Relaxed structures: AuSn with Ni on 5 of 10 Au sites

The cell and atoms relaxed within their starting symmetry. The learned potential PET-MAD chose the sites of any additives.

The crystal (AuNiSn2), relaxed in r2SCAN:
{"group": "P-3m1", "cell": {"a": 4.126, "c": 5.298}, "sites": [["Au", "1a", 0, 0, 0], ["Ni", "1b", 0, 0, 0.5], ["Sn", "2d", "1/3", "2/3", 0.2901]]}
